Relaxed point defects in CsIn8Lu9Se18 (C2/m)

Each is one defect in a periodic cell, named by the atoms that it adds and removes. Nearby atoms may have rearranged, and its site needn't be the most stable one. Unless it was free, the lattice is the bulk crystal's, which may come from another functional.

One interstitial In atom (Cs2In17Lu18Se36, charge +3), relaxed in r2SCAN:
73
Lattice="0 12.1925 0 -10.5593 6.0962 -0.0014 -4.695 0 15.6408" pbc="T T T"
Cs -10.482 6.182 0.078
In -3.539 6.046 0.183
In -3.588 10.157 0.242
In -3.589 2.051 0.315
In -6.997 3.99 0.295
In -10.488 14.114 0.327
In -8.25 10.099 1.011
Se -2.322 4.053 2.314
Se -5.9 6.078 2.288
Se -2.322 8.094 2.324
Se -2.418 12.193 2.423
Se -5.909 14.201 2.358
Se -9.333 16.16 2.438
Se -5.959 10.162 2.52
Se -9.338 8.207 2.63
Se -9.341 12.124 2.569
Lu -4.695 4.067 3.892
Lu -4.703 8.054 3.91
Lu -11.735 16.239 3.938
Lu -1.235 2.058 4.004
Lu -8.153 6.042 4.003
Lu -1.206 6.049 3.987
Lu -4.721 12.225 3.99
Lu -8.181 14.213 4.061
Lu -8.217 10.146 4.353
Se -10.51 6.088 5.437
Se -3.573 10.073 5.392
Se -3.585 2.104 5.473
Se -3.54 6.082 5.496
Se -10.592 14.201 5.536
Se -7 4.056 5.584
Se -6.965 8.045 5.622
Se -10.658 10.158 5.657
Se -6.987 12.229 5.683
In -2.366 8.105 7.685
In -2.4 4.098 7.819
In -5.837 6.085 7.809
In -5.832 10.1 7.83
Cs -2.407 12.137 7.799
In -9.384 16.237 7.784
In -5.881 2.069 7.86
In -9.376 8.09 7.883
In -9.393 12.244 7.902
Se -11.711 12.255 10.038
Se -4.734 4.088 10.071
Se -8.17 6.16 10.132
Se -11.674 8.167 10.095
Se -8.153 10.18 10.134
Se -4.72 8.194 10.169
Se -4.771 12.158 10.242
Se -8.182 14.195 10.155
Se -11.763 16.22 10.228
Lu -3.528 2.048 11.528
Lu -3.521 6.144 11.524
Lu -10.524 10.211 11.532
Lu -7.087 4.093 11.661
Lu -10.508 6.062 11.661
Lu -7.021 8.187 11.734
Lu -10.523 14.277 11.706
Lu -3.561 10.16 11.774
Lu -7.046 12.173 11.78
Se -12.901 10.195 13.028
Se -12.837 6.205 13.225
Se -5.825 2.15 13.253
Se -9.365 4.094 13.279
Se -5.804 6.075 13.263
Se -9.445 8.183 13.277
Se -5.9 10.134 13.346
Se -9.458 12.178 13.307
Se -12.895 14.149 13.276
In -4.733 4.134 14.831
In -11.699 8.15 14.795
In -11.74 12.244 14.907

One interstitial In atom (Cs2In17Lu18Se36, charge +1), relaxed in r2SCAN:
73
Lattice="0 12.1925 0 -10.5593 6.0962 -0.0014 -4.695 0 15.6408" pbc="T T T"
In -3.483 6.136 0.146
In -6.967 16.144 0.084
In -6.992 8.269 0.226
In -10.558 10.296 0.284
In -10.547 14.158 0.323
In -4.726 12.5 0.647
Se -5.872 6.115 2.279
Se -2.337 8.12 2.338
Se -2.352 4.163 2.436
Se -9.37 8.259 2.371
Se -5.899 10.245 2.43
Se -9.353 16.189 2.393
Se -2.461 12.249 2.489
Se -9.427 12.251 2.483
Se -5.917 14.277 2.519
Lu -8.199 6.128 3.885
Lu -4.717 8.148 3.887
Lu -1.197 10.172 3.918
Lu -1.197 2.097 3.957
Lu -4.711 4.136 3.984
Lu -8.224 10.214 4.02
Lu -11.764 12.245 4.036
Lu -4.733 12.223 4.141
Lu -8.241 14.251 4.078
Se -10.505 6.126 5.362
Se -3.552 10.08 5.45
Se -3.545 2.154 5.524
Se -7.061 4.144 5.545
Se -3.571 6.158 5.539
Se -7.043 8.131 5.475
Se -10.579 10.174 5.555
Se -10.608 14.293 5.569
Se -7.078 12.208 5.651
In -9.356 4.056 7.828
In -5.86 6.119 7.792
In -9.344 8.085 7.75
In -12.907 10.193 7.835
Cs -12.84 18.216 7.787
In -5.876 2.059 7.879
In -5.859 10.076 7.862
In -9.432 12.171 7.872
In -12.921 14.175 7.891
Se -8.203 10.058 10.003
Se -8.235 14.207 10.028
Se -4.667 4.023 10.073
Se -8.241 6.048 10.071
Se -11.686 8.096 10.148
Se -4.662 8.089 10.133
Se -4.702 12.112 10.149
Se -11.763 12.159 10.092
Se -11.693 16.148 10.215
Lu -7.064 12.119 11.544
Lu -7.02 4.059 11.598
Lu -7.025 8.019 11.643
Lu -10.539 10.111 11.598
Lu -10.545 6.039 11.711
Lu -3.547 6.04 11.688
Lu -14.044 8.062 11.653
Lu -10.542 14.131 11.677
Lu -14.049 16.194 11.734
Se -5.906 1.992 13.081
Se -9.347 12.089 13.104
Se -9.345 3.979 13.248
Se -5.882 6.03 13.241
Se -12.857 6.052 13.238
Se -9.366 8.097 13.233
Se -12.877 10.097 13.18
Se -5.929 10.078 13.171
Se -12.873 14.131 13.296
In -8.154 9.936 15.054
In -7.752 2.607 15.206
In -12.275 12.012 15.266
Cs -4.767 12.194 15.633

One interstitial In atom (Cs2In17Lu18Se36, charge +2, atomic moments summing to 0.7 μB), relaxed in r2SCAN:
73
Lattice="0 12.1925 0 -10.5593 6.0962 -0.0014 -4.695 0 15.6408" pbc="T T T"
Cs -10.491 6.176 0.047
In -3.537 6.055 0.139
In -3.604 10.149 0.187
In -3.593 2.055 0.316
In -6.996 3.997 0.281
In -10.486 14.1 0.296
In -8.258 10.132 0.921
Se -2.342 4.066 2.33
Se -5.889 6.078 2.292
Se -2.33 8.1 2.304
Se -2.428 12.2 2.4
Se -5.904 14.216 2.374
Se -9.331 16.162 2.414
Se -5.936 10.169 2.504
Se -9.347 8.203 2.599
Se -9.359 12.159 2.555
Lu -4.702 4.073 3.911
Lu -4.704 8.073 3.905
Lu -11.735 16.241 3.92
Lu -1.223 2.057 3.986
Lu -8.164 6.057 3.979
Lu -1.207 6.072 3.983
Lu -4.721 12.217 3.986
Lu -8.191 14.217 4.055
Lu -8.22 10.155 4.295
Se -10.514 6.085 5.419
Se -3.556 10.082 5.397
Se -3.573 2.098 5.469
Se -3.541 6.095 5.496
Se -10.598 14.221 5.528
Se -7.013 4.068 5.567
Se -6.978 8.057 5.596
Se -10.65 10.163 5.628
Se -6.999 12.228 5.663
In -2.359 8.097 7.736
In -2.385 4.105 7.844
In -5.838 6.088 7.819
Cs -2.379 12.147 7.799
In -9.372 16.234 7.823
In -5.878 2.071 7.87
In -9.376 8.11 7.892
In -5.846 10.11 7.85
In -9.402 12.233 7.916
Se -4.721 4.084 10.084
Se -8.182 6.139 10.1
Se -11.675 8.163 10.117
Se -8.177 10.174 10.119
Se -11.713 12.241 10.069
Se -8.195 14.203 10.131
Se -4.7 8.166 10.151
Se -4.755 12.168 10.221
Se -11.736 16.211 10.203
Lu -3.515 2.059 11.586
Lu -3.512 6.117 11.591
Lu -10.548 10.195 11.595
Lu -7.081 4.09 11.657
Lu -10.505 6.061 11.665
Lu -7.02 8.167 11.698
Lu -3.544 10.151 11.747
Lu -7.042 12.171 11.746
Lu -10.523 14.264 11.711
Se -12.9 10.185 13.116
Se -5.854 2.116 13.213
Se -5.838 6.098 13.239
Se -12.842 6.156 13.202
Se -9.36 4.088 13.279
Se -9.394 8.162 13.255
Se -5.898 10.121 13.301
Se -9.414 12.178 13.282
Se -12.901 14.179 13.27
In -4.963 4.116 15.008
In -11.605 7.986 14.957
In -11.635 12.381 15.05

Se in place of one Cs atom (CsIn16Lu18Se37, charge +1), relaxed in r2SCAN:
72
Lattice="0 12.1925 0 -10.5593 6.0962 -0.0014 -4.695 0 15.6408" pbc="T T T"
In -7.064 8.109 0.039
In -10.502 9.942 0.139
In -3.771 2.641 0.307
Se -5.665 14.243 2.085
Se -2.345 4.061 2.239
Se -5.819 6.089 2.265
Se -2.286 8.107 2.348
Se -9.324 8.153 2.344
Se -5.863 10.151 2.302
Se -9.366 12.186 2.331
Se -9.351 16.239 2.305
Se -2.278 12.212 2.384
Lu -8.152 6.082 3.841
Lu -4.669 8.134 3.835
Lu -4.67 4.111 3.89
Lu -11.641 8.126 3.919
Lu -8.163 10.179 3.89
Lu -11.684 12.228 3.91
Lu -4.676 12.155 3.855
Lu -8.252 14.226 3.887
Lu -11.658 16.217 3.888
Se -3.505 10.136 5.347
Se -3.513 2.08 5.39
Se -6.985 4.029 5.412
Se -10.45 6.088 5.399
Se -6.968 12.248 5.414
Se -3.496 6.09 5.478
Se -6.991 8.116 5.484
Se -10.544 10.167 5.491
Se -10.504 14.211 5.467
In -2.365 4.068 7.559
In -5.861 6.042 7.66
In -9.324 8.073 7.661
In -5.846 10.127 7.786
Cs -12.848 18.196 7.811
In -5.878 14.222 7.859
In -9.348 12.187 7.973
In -9.291 3.998 8.059
In -12.842 14.157 8.099
Se -4.643 8.085 10.114
Se -8.205 10.091 10.09
Se -4.706 3.972 10.203
Se -8.247 5.979 10.238
Se -11.675 8.085 10.229
Se -4.718 12.137 10.202
Se -11.701 12.174 10.157
Se -8.226 14.195 10.208
Se -11.605 16.163 10.334
Lu -3.523 6.032 11.73
Lu -14.027 8.067 11.741
Lu -7.012 8.063 11.7
Lu -10.537 10.117 11.731
Lu -7.046 12.078 11.697
Lu -7.005 4.04 11.774
Lu -10.579 6.135 11.816
Lu -10.54 14.105 11.846
Lu -14.061 16.211 11.77
Se -5.877 1.936 13.238
Se -12.906 6.059 13.335
Se -5.846 6.071 13.292
Se -9.334 8.11 13.303
Se -12.882 10.117 13.274
Se -5.86 10.08 13.259
Se -9.365 12.091 13.325
Se -12.917 14.154 13.323
Se -9.243 3.846 13.663
In -8.01 10.355 15.441
In -11.781 12.067 15.514
In -8.12 6.413 15.623
Se -6.466 13.207 15.603
In -15.246 14.242 15.616
In -12.017 16.377 15.618

Se in place of one Cs atom (CsIn16Lu18Se37, charge -1), relaxed in r2SCAN:
72
Lattice="0 12.1925 0 -10.5593 6.0962 -0.0014 -4.695 0 15.6408" pbc="T T T"
In -10.534 14.198 0.078
In -7.084 16.231 0.124
In -3.138 1.963 0.29
In -7.068 12.157 0.265
Se -5.859 6.048 2.283
Se -2.296 8.075 2.343
Se -2.302 4.069 2.402
Se -9.422 8.147 2.423
Se -5.91 10.179 2.35
Se -2.368 12.182 2.426
Se -5.898 14.206 2.393
Se -9.357 16.195 2.353
Se -9.331 12.235 2.552
Lu -4.699 8.105 3.813
Lu -4.689 4.074 3.896
Lu -8.193 6.058 3.853
Lu -4.711 12.163 3.932
Lu -11.723 16.227 3.884
Lu -11.746 8.109 3.962
Lu -8.189 10.166 3.986
Lu -11.725 12.198 3.993
Lu -8.194 14.254 4.037
Se -10.472 6.054 5.442
Se -7.024 8.08 5.448
Se -3.554 10.059 5.409
Se -3.566 2.079 5.485
Se -7.006 4.105 5.535
Se -3.548 6.103 5.486
Se -10.55 10.137 5.58
Se -7.016 12.165 5.601
Se -10.576 14.242 5.566
In -9.324 8.087 7.726
In -5.866 10.068 7.74
In -2.359 4.094 7.777
In -5.841 6.094 7.766
In -9.33 16.164 7.847
Cs -12.892 18.195 7.804
In -9.387 12.187 7.871
In -12.895 14.133 7.909
In -5.915 14.21 7.882
Se -4.709 4.018 10.081
Se -8.224 6.047 10.065
Se -11.658 8.134 10.127
Se -4.68 8.088 10.107
Se -8.233 10.125 10.093
Se -4.772 12.107 10.168
Se -11.705 12.171 10.151
Se -8.188 14.149 10.219
Se -11.685 16.119 10.206
Lu -14.019 8.063 11.609
Lu -7.075 4.082 11.66
Lu -10.544 6.037 11.708
Lu -3.52 6.057 11.675
Lu -7.055 8.104 11.655
Lu -10.554 10.125 11.731
Lu -7.067 12.05 11.748
Lu -14.082 16.179 11.744
Lu -10.542 14.16 11.825
Se -5.811 1.977 13.161
Se -12.892 6.046 13.195
Se -5.906 6.075 13.166
Se -12.938 10.101 13.203
Se -9.359 4.057 13.289
Se -9.367 8.077 13.262
Se -5.878 10.066 13.293
Se -9.38 12.097 13.335
Se -12.935 14.151 13.291
In -12.255 8.012 15.393
In -8.182 10.123 15.444
Se -4.826 1.807 15.479
In -8.253 6.047 15.504
In -15.144 10.732 15.619

Se in place of one Cs atom (CsIn16Lu18Se37, charge -3), relaxed in r2SCAN:
72
Lattice="0 12.1925 0 -10.5593 6.0962 -0.0014 -4.695 0 15.6408" pbc="T T T"
In -2.762 1.593 0.029
In -0.003 8.93 0.005
In -2.691 10.624 0.003
In -7.028 12.196 0.358
Se -2.302 4.011 2.394
Se -5.905 6.095 2.358
Se -2.309 8.163 2.387
Se -5.898 10.207 2.44
Se -9.335 12.186 2.436
Se -5.884 14.169 2.431
Se -9.341 8.184 2.645
Se -9.349 16.182 2.636
Se -2.403 12.193 2.677
Lu -4.692 4.068 3.856
Lu -1.166 6.094 3.875
Lu -4.697 8.123 3.857
Lu -8.154 6.093 4.027
Lu -8.177 14.165 4.047
Lu -11.737 16.223 4.042
Lu -11.734 8.166 4.054
Lu -8.187 10.212 4.057
Lu -4.756 12.192 4.054
Se -3.522 6.096 5.419
Se -3.572 10.039 5.55
Se -3.581 2.144 5.554
Se -6.977 4.055 5.572
Se -10.468 6.086 5.561
Se -6.975 8.125 5.586
Se -10.583 10.216 5.592
Se -10.58 14.167 5.579
Se -7.043 12.189 5.723
In -5.781 6.085 7.707
In -5.888 2.097 7.848
In -2.346 7.98 7.778
In -9.369 8.186 7.79
In -5.88 10.097 7.848
Cs -2.347 12.19 7.82
In -9.361 16.186 7.79
In -12.903 10.304 7.856
In -9.468 12.198 7.934
Se -8.206 6.093 9.917
Se -4.664 8.067 10.042
Se -4.67 4.117 10.056
Se -11.681 8.247 10.088
Se -8.273 10.157 10.052
Se -4.781 12.196 10.074
Se -8.271 14.226 10.063
Se -11.668 16.138 10.082
Se -11.73 12.19 10.219
Lu -3.523 2.063 11.595
Lu -7.069 4.114 11.589
Lu -10.496 6.091 11.582
Lu -7.059 8.073 11.578
Lu -3.51 10.12 11.581
Lu -7.093 12.187 11.608
Lu -10.551 10.163 11.78
Lu -14.088 12.191 11.761
Lu -10.553 14.218 11.782
Se -5.914 2.093 13
Se -12.848 6.102 12.96
Se -5.897 10.094 12.992
Se -9.36 4.115 13.203
Se -5.919 6.099 13.199
Se -9.352 8.072 13.194
Se -12.94 10.119 13.246
Se -12.945 14.27 13.239
Se -9.341 12.191 13.277
In -8.219 6.086 15.281
Se -4.698 0.002 15.639
In -12.44 7.726 15.625
In -15.24 9.214 15.625
In -12.603 16.76 15.618

Se in place of one Cs atom (CsIn16Lu18Se37, charge -2, atomic moments summing to 0.7 μB), relaxed in r2SCAN:
72
Lattice="0 12.1925 0 -10.5593 6.0962 -0.0014 -4.695 0 15.6408" pbc="T T T"
In -10.523 14.082 0.068
In -7.074 16.245 0.145
In -2.972 1.966 0.184
In -7.052 12.127 0.298
Se -5.841 6.046 2.33
Se -2.29 8.07 2.343
Se -2.29 4.066 2.403
Se -5.898 10.174 2.403
Se -2.34 12.177 2.412
Se -5.878 14.201 2.402
Se -9.31 16.206 2.388
Se -9.271 8.159 2.618
Se -9.291 12.199 2.578
Lu -4.68 8.097 3.845
Lu -4.661 4.067 3.903
Lu -8.147 6.059 3.948
Lu -11.689 8.102 3.94
Lu -4.672 12.165 3.926
Lu -11.694 16.233 3.871
Lu -11.707 12.183 3.983
Lu -8.168 14.242 4.044
Lu -8.153 10.161 4.087
Se -3.518 10.059 5.409
Se -3.523 2.072 5.469
Se -10.476 6.033 5.458
Se -3.515 6.095 5.498
Se -6.973 4.063 5.584
Se -6.949 8.081 5.565
Se -10.564 10.147 5.588
Se -6.966 12.194 5.64
Se -10.567 14.234 5.552
In -2.356 4.085 7.785
In -5.828 6.087 7.783
In -9.372 8.095 7.816
In -5.836 10.075 7.751
In -5.875 14.21 7.843
In -9.384 16.188 7.838
Cs -12.895 18.21 7.802
In -9.425 12.173 7.858
In -12.902 14.142 7.886
Se -8.269 6.075 10.025
Se -4.697 4.042 10.052
Se -4.696 8.095 10.11
Se -8.27 10.109 10.053
Se -4.769 12.088 10.141
Se -11.749 12.168 10.145
Se -8.303 14.16 10.058
Se -11.721 8.139 10.161
Se -11.733 16.13 10.205
Lu -7.102 4.033 11.569
Lu -7.083 8.107 11.641
Lu -3.565 1.964 11.655
Lu -10.577 6.042 11.708
Lu -3.554 6.057 11.679
Lu -10.576 10.127 11.725
Lu -7.097 12.113 11.66
Lu -3.557 10.094 11.757
Lu -10.573 14.166 11.788
Se -5.974 2.012 12.987
Se -5.967 6.043 13.12
Se -9.373 4.051 13.235
Se -12.922 6.05 13.209
Se -12.962 10.106 13.207
Se -5.934 10.098 13.247
Se -9.384 8.081 13.253
Se -9.396 12.115 13.284
Se -12.953 14.152 13.294
In -8.165 10.16 15.396
In -8.249 6.014 15.475
In -12.344 7.984 15.473
In -15.095 10.736 15.547
Se -4.739 1.901 15.617

Se in place of one Cs atom (CsIn16Lu18Se37, charge -4, atomic moments summing to 0.5 μB), relaxed in r2SCAN:
72
Lattice="0 12.1925 0 -10.5593 6.0962 -0.0014 -4.695 0 15.6408" pbc="T T T"
In -2.692 1.553 0.027
In -2.62 10.67 0.006
In -7.028 12.176 0.38
Se -5.882 6.095 2.428
Se -2.316 4.039 2.475
Se -2.32 8.142 2.47
Se -5.896 10.203 2.464
Se -9.339 12.185 2.468
Se -5.884 14.174 2.453
Se -9.355 8.177 2.691
Se -2.383 12.195 2.718
Se -9.355 16.197 2.681
Lu -4.694 4.078 3.899
Lu -4.696 8.115 3.901
Lu -11.731 12.192 3.929
Lu -8.152 6.095 4.05
Lu -11.738 8.172 4.086
Lu -8.189 10.209 4.074
Lu -4.75 12.194 4.061
Lu -8.181 14.172 4.058
Lu -11.736 16.217 4.074
Se -3.521 6.093 5.502
Se -3.59 2.136 5.577
Se -6.982 4.048 5.6
Se -10.464 6.087 5.593
Se -6.981 8.132 5.615
Se -3.581 10.049 5.571
Se -10.571 10.214 5.632
Se -10.568 14.169 5.618
Se -7.037 12.193 5.722
In -5.8 6.084 7.723
In -5.891 2.088 7.849
In -2.343 8.01 7.79
In -9.368 8.178 7.788
In -12.905 10.271 7.847
In -9.355 16.195 7.788
Cs -12.905 18.285 7.819
In -5.882 10.105 7.85
In -9.449 12.201 7.915
Se -8.213 6.091 9.916
Se -4.681 4.116 10.019
Se -4.677 8.07 10.003
Se -8.267 10.152 10.024
Se -4.786 12.195 10.044
Se -8.267 14.235 10.036
Se -11.671 8.235 10.064
Se -11.729 12.189 10.134
Se -11.657 16.149 10.059
Lu -3.506 10.113 11.548
Lu -3.518 2.067 11.56
Lu -7.066 4.111 11.579
Lu -10.501 6.093 11.575
Lu -7.059 8.075 11.563
Lu -7.098 12.189 11.587
Lu -3.519 6.094 11.707
Lu -10.555 10.167 11.734
Lu -10.556 14.204 11.737
Se -12.868 6.096 12.918
Se -5.887 10.104 12.943
Se -5.9 2.082 12.955
Se -9.364 4.11 13.181
Se -5.911 6.101 13.169
Se -9.353 8.081 13.172
Se -12.931 10.142 13.165
Se -9.367 12.187 13.207
Se -12.934 14.244 13.162
In -8.218 6.107 15.256
In -12.532 7.662 15.628
In -15.244 9.118 15.637
In -4.697 9.054 15.637
Se -4.695 12.19 15.637
In -12.65 16.781 15.614

Se in place of one Lu atom (Cs2In16Lu17Se37, charge +1), relaxed in r2SCAN:
72
Lattice="0 12.1925 0 -10.5593 6.0962 -0.0014 -4.695 0 15.6408" pbc="T T T"
In -3.51 6.065 0.023
Cs -10.526 6.198 0.03
In -3.569 2.082 0.103
In -6.999 4.026 0.08
In -7.04 12.174 0.093
Se -2.345 4.063 2.33
Se -5.865 6.069 2.281
Se -2.334 8.111 2.291
Se -5.888 14.215 2.343
Se -5.99 10.153 2.385
Se -9.321 12.095 2.425
Se -2.41 12.213 2.395
Se -9.34 16.191 2.373
Se -9.294 8.27 2.468
Lu -1.196 2.037 3.93
Lu -4.692 4.068 3.902
Lu -8.176 6.073 3.911
Lu -1.19 6.104 3.899
Lu -4.687 8.097 3.856
Se -8.223 10.167 3.933
Lu -1.183 10.153 3.876
Lu -4.714 12.191 3.934
Lu -8.208 14.217 3.964
Se -3.557 2.086 5.446
Se -10.499 6.08 5.414
Se -7.063 8.2 5.442
Se -3.552 10.084 5.406
Se -10.458 10.182 5.437
Se -7.025 4.067 5.531
Se -3.527 6.099 5.477
Se -7.092 12.114 5.496
Se -10.585 14.232 5.492
In -2.356 8.085 7.722
In -9.376 16.237 7.694
In -5.911 6.215 7.816
In -9.369 8.182 7.816
In -5.916 10.137 7.809
In -9.409 12.193 7.833
Cs -2.355 12.166 7.822
In -12.815 10.225 8.016
In -5.955 14.157 7.956
Se -4.676 4.063 10.02
Se -8.218 6.116 10.08
Se -4.69 8.133 10.143
Se -8.227 14.202 10.148
Se -11.7 8.197 10.201
Se -8.219 10.173 10.159
Se -11.724 12.192 10.172
Se -4.763 12.176 10.239
Se -11.709 16.187 10.225
Lu -3.521 2.036 11.717
Lu -7.069 4.085 11.654
Lu -10.539 6.081 11.711
Lu -3.518 6.101 11.698
Lu -7.047 8.121 11.684
Lu -14.066 16.242 11.745
Lu -10.551 10.178 11.762
Lu -7.069 12.199 11.762
Lu -10.554 14.219 11.771
Se -5.896 2.129 13.224
Se -12.851 6.11 13.235
Se -5.869 6.086 13.247
Se -9.357 4.074 13.289
Se -9.37 8.122 13.305
Se -5.908 10.085 13.333
Se -12.935 10.169 13.298
Se -12.93 14.199 13.32
Se -9.385 12.19 13.365
In -8.296 10.101 15.432
In -4.699 4.164 15.493
In -4.653 7.985 15.477
In -11.672 8.172 15.619

Se in place of one Lu atom (Cs2In16Lu17Se37, charge -1), loosely relaxed in r2SCAN:
72
Lattice="0 12.1925 0 -10.5593 6.0962 -0.0014 -4.695 0 15.6408" pbc="T T T"
Cs -10.465 6.192 0.05
In -7.08 16.181 0.06
In -6.942 8.226 0.283
In -0.191 7.639 0.423
Se -9.584 15.712 1.954
Se -2.357 4.069 2.345
Se -5.916 6.146 2.321
Se -5.875 14.197 2.287
Se -2.47 8.01 2.401
Se -2.405 12.215 2.353
Se -9.272 8.207 2.522
Se -5.935 10.117 2.474
Se -9.385 11.997 2.481
Se -8.271 6.218 3.701
Lu -1.169 10.079 3.741
Lu -8.26 14.171 3.818
Lu -1.206 2.052 3.908
Lu -4.739 4.074 3.854
Lu -4.702 12.186 3.89
Lu -1.2 6.041 3.999
Lu -4.779 8.111 4.052
Lu -8.171 10.169 4.197
Se -10.388 6.046 5.2
Se -7.135 4.107 5.294
Se -3.579 2.082 5.423
Se -3.446 10.148 5.395
Se -10.57 14.246 5.446
Se -3.573 6.042 5.529
Se -7.009 12.308 5.548
Se -10.625 10.121 5.587
Se -6.851 8.428 5.978
In -9.284 4.088 7.374
In -5.919 2.192 7.645
In -5.912 6.063 7.671
In -5.657 10.373 7.654
Cs -12.738 6.146 7.798
In -9.288 8.166 7.842
In -12.899 10.212 7.971
In -9.366 12.223 7.992
In -12.897 14.225 7.973
Se -4.631 4.043 10.14
Se -8.244 6.126 10.074
Se -4.666 8.147 10.111
Se -8.232 10.182 10.13
Se -8.247 14.171 10.129
Se -11.714 12.188 10.175
Se -11.713 16.193 10.229
Se -11.692 8.215 10.267
Se -4.677 12.24 10.284
Lu -7.061 4.062 11.574
Lu -7.034 8.123 11.644
Lu -10.527 6.09 11.728
Lu -3.534 6.115 11.703
Lu -7.025 12.197 11.723
Lu -14.051 8.141 11.777
Lu -10.532 10.179 11.789
Lu -10.561 14.226 11.776
Lu -14.064 16.263 11.769
Se -5.92 6.038 13.139
Se -5.92 2.126 13.244
Se -9.337 4.063 13.268
Se -12.814 6.093 13.276
Se -9.334 8.128 13.306
Se -5.909 10.108 13.274
Se -12.921 10.22 13.337
Se -12.916 14.198 13.343
Se -9.366 12.199 13.375
In -4.773 4.257 15.284
In -8.168 10.09 15.392
In -8.254 2.093 15.612
In -8.199 6.088 15.618
In -11.812 12.187 15.601

Se in place of one Lu atom (Cs2In16Lu17Se37, charge -3), loosely relaxed in r2SCAN:
72
Lattice="0 12.1925 0 -10.5593 6.0962 -0.0014 -4.695 0 15.6408" pbc="T T T"
Cs -0.025 0.028 0.062
In -6.507 4.09 0.142
In -3.484 6.121 0.427
In -7.068 8.13 0.405
In -10.617 10.38 0.433
Se -8.993 15.554 1.274
Se -5.751 6.146 2.327
Se -9.456 8.441 2.254
Se -5.891 10.176 2.372
Se -2.439 12.219 2.435
Se -5.812 14.289 2.424
Se -2.364 4.144 2.456
Se -2.341 8.196 2.46
Se -9.41 12.228 2.478
Se -9.356 4.864 3.179
Lu -8.271 14.47 3.811
Lu -11.695 8.145 3.915
Lu -4.747 12.26 3.929
Lu -4.743 4.135 4.009
Lu -4.774 8.143 3.981
Lu -8.234 10.191 3.964
Lu -11.727 12.257 4.025
Lu -1.298 10.234 4.061
Se -7.113 12.312 5.433
Se -3.51 2.111 5.458
Se -10.519 6.16 5.494
Se -10.578 10.174 5.526
Se -3.644 10.181 5.526
Se -10.561 14.282 5.527
Se -3.534 6.157 5.571
Se -7.006 8.301 5.649
Se -6.915 3.94 5.736
In -9.334 4.093 7.548
In -5.984 10.322 7.536
In -5.825 14.15 7.527
In -5.899 6.14 7.627
In -9.344 8.134 7.553
Cs -2.399 0.037 7.92
In -12.856 10.175 7.982
In -9.308 12.153 8.001
In -12.888 14.214 8.029
Se -8.246 6.106 10.015
Se -4.569 3.999 10.086
Se -4.619 8.166 10.114
Se -8.214 14.121 10.098
Se -8.248 10.196 10.203
Se -11.676 12.167 10.169
Se -11.705 16.185 10.245
Se -11.698 8.196 10.287
Se -4.68 12.174 10.398
Lu -6.996 4.049 11.491
Lu -7.036 8.091 11.6
Lu -10.504 6.097 11.732
Lu -3.511 6.076 11.687
Lu -10.512 14.204 11.739
Lu -14.036 8.123 11.847
Lu -10.535 10.14 11.849
Lu -7.028 12.178 11.766
Lu -14.045 16.234 11.814
Se -5.89 6.037 13.037
Se -9.238 4.045 13.115
Se -5.923 2.118 13.241
Se -12.781 6.054 13.334
Se -9.307 8.105 13.304
Se -5.901 10.024 13.308
Se -12.885 14.162 13.33
Se -12.9 10.215 13.368
Se -9.362 12.215 13.421
In -8.217 2.299 15.354
In -5.024 7.727 15.393
In -8.279 10.055 15.533
In -11.851 12.29 15.602

Se in place of one Lu atom (Cs2In16Lu17Se37, charge -5), relaxed in r2SCAN:
72
Lattice="0 12.1925 0 -10.5593 6.0962 -0.0014 -4.695 0 15.6408" pbc="T T T"
Cs -0.023 12.115 0.001
In -0.263 8.406 0.072
In -7.073 12.127 0.147
In -10.483 10.126 0.26
In -7.145 8.232 0.381
In -3.415 10.057 0.45
Se -9.635 12.568 1.582
Se -5.887 6.079 2.23
Se -5.717 10.074 2.233
Se -2.208 4.011 2.264
Se -5.935 14.076 2.286
Se -2.305 8.032 2.449
Se -9.329 8.101 2.436
Se -2.384 12.086 2.451
Se -9.349 16.121 2.472
Lu -4.676 4.012 3.701
Lu -8.197 6.076 3.883
Lu -11.656 8.079 3.895
Lu -4.711 8.069 3.885
Lu -11.405 11.982 3.893
Lu -4.762 12.094 3.941
Lu -8.224 13.902 3.928
Lu -11.7 16.167 3.974
Se -8.788 11.261 4.352
Se -3.543 2.039 5.175
Se -6.981 3.985 5.315
Se -3.478 5.995 5.274
Se -10.475 6.04 5.454
Se -3.568 10.039 5.474
Se -10.58 14.177 5.541
Se -6.918 7.914 5.588
Se -11.22 9.848 5.995
Se -6.457 12.628 6.094
In -9.217 11.877 7.076
In -5.764 5.949 7.364
In -5.563 2.536 7.621
In -9.329 8.218 7.566
In -5.946 10.137 7.586
In -2.804 4.233 7.715
Cs -2.378 0.127 7.757
In -9.218 3.97 8.021
In -12.916 13.947 8.055
Se -8.287 10.149 10.141
Se -11.692 16.224 10.134
Se -8.225 6.072 10.177
Se -4.646 8.072 10.164
Se -11.753 8.21 10.242
Se -4.719 12.3 10.159
Se -8.242 14.321 10.172
Se -11.775 12.211 10.261
Se -4.714 4.138 10.446
Lu -3.557 10.19 11.644
Lu -7.083 12.205 11.593
Lu -10.564 6.15 11.711
Lu -7.054 8.169 11.652
Lu -10.572 14.228 11.75
Lu -7.058 4.115 11.809
Lu -14.093 8.183 11.813
Lu -10.552 10.18 11.77
Lu -14.085 12.22 11.882
Se -5.902 10.209 13.058
Se -12.874 6.065 13.231
Se -5.98 2.02 13.278
Se -9.368 8.117 13.282
Se -9.357 12.236 13.277
Se -12.925 14.313 13.346
Se -9.436 4.094 13.383
Se -5.92 6.198 13.403
Se -12.869 10.185 13.376
In -8.245 14.159 15.38
In -8.186 6.226 15.46
In -11.819 16.164 15.597
